Relaxed point defects in Pd4CaAl (I4/mmm)

Each is one defect in a periodic cell, named by the atoms that it adds and removes. Nearby atoms may have rearranged, and its site needn't be the most stable one. Unless it was free, the lattice is the bulk crystal's, which may come from another functional.

One interstitial B atom (Al10BCa10Pd40), relaxed in r2SCAN with the lattice free:
61
Lattice="8.2611 4.1305 0 4.1305 -8.2611 0 -6.1958 2.0653 -11.4352" pbc="T T T"
Ca 6.205 -2.073 -9.46
Pd -0.004 -4.123 -9.381
Ca -2.092 -2.103 -9.434
Ca 2.104 -2.108 -9.434
Pd -4.106 0.006 -9.381
Pd 4.124 -0.021 -9.381
Ca -2.086 2.093 -9.434
Ca 2.11 2.088 -9.434
Pd 0.022 4.107 -9.381
Pd 0.009 -0.008 -9.325
Pd 0.01 -2.077 -7.267
Pd -2.06 -0.008 -7.267
Pd 2.078 -0.007 -7.267
Pd 0.008 2.062 -7.267
Pd 0.002 -6.199 -7.246
Pd 2.074 -4.138 -7.248
Pd 4.147 -2.077 -7.246
Pd 6.201 -0.015 -7.246
Pd 4.14 2.058 -7.248
Pd 2.078 4.13 -7.246
Al 0.006 -4.136 -5.755
Al 4.143 -4.141 -5.755
Al 0.009 -0.008 -5.775
Al 4.137 -0.011 -5.755
Al 4.142 4.126 -5.755
Al 2.072 -6.207 -5.706
Al 2.077 -2.07 -5.706
Al 6.205 -2.073 -5.687
Al 2.071 2.06 -5.706
Al 6.208 2.055 -5.706
Pd 4.135 -6.211 -4.216
Pd 2.074 -4.138 -4.214
Pd 6.206 -4.142 -4.195
Pd 0.013 -2.066 -4.216
Pd 4.136 -2.074 -4.195
Pd 8.274 -2.072 -4.195
Pd 2.067 -0.004 -4.216
Pd 6.204 -0.004 -4.195
Pd 4.14 2.058 -4.214
Pd 6.212 4.119 -4.216
Pd 6.191 -6.188 -2.081
Pd 2.09 -2.06 -2.081
Pd 6.205 -2.073 -2.137
Pd 10.32 -2.086 -2.081
Pd 6.218 2.042 -2.081
Ca 4.104 -4.168 -2.028
Ca 8.3 -4.174 -2.028
Ca 0.009 -0.008 -2.001
Ca 4.109 0.028 -2.028
Ca 8.305 0.022 -2.028
Pd 4.12 -6.2 -0.013
Pd 6.201 -4.204 -0.013
Pd 10.332 -4.158 -0.013
Pd 2.074 -4.138 -0.013
Pd 4.074 -2.069 -0.013
B 6.205 -2.073 -0.013
Pd 8.335 -2.077 -0.013
Pd 2.077 0.012 -0.013
Pd 6.209 0.058 -0.013
Pd 4.14 2.058 -0.013
Pd 8.29 2.054 -0.013
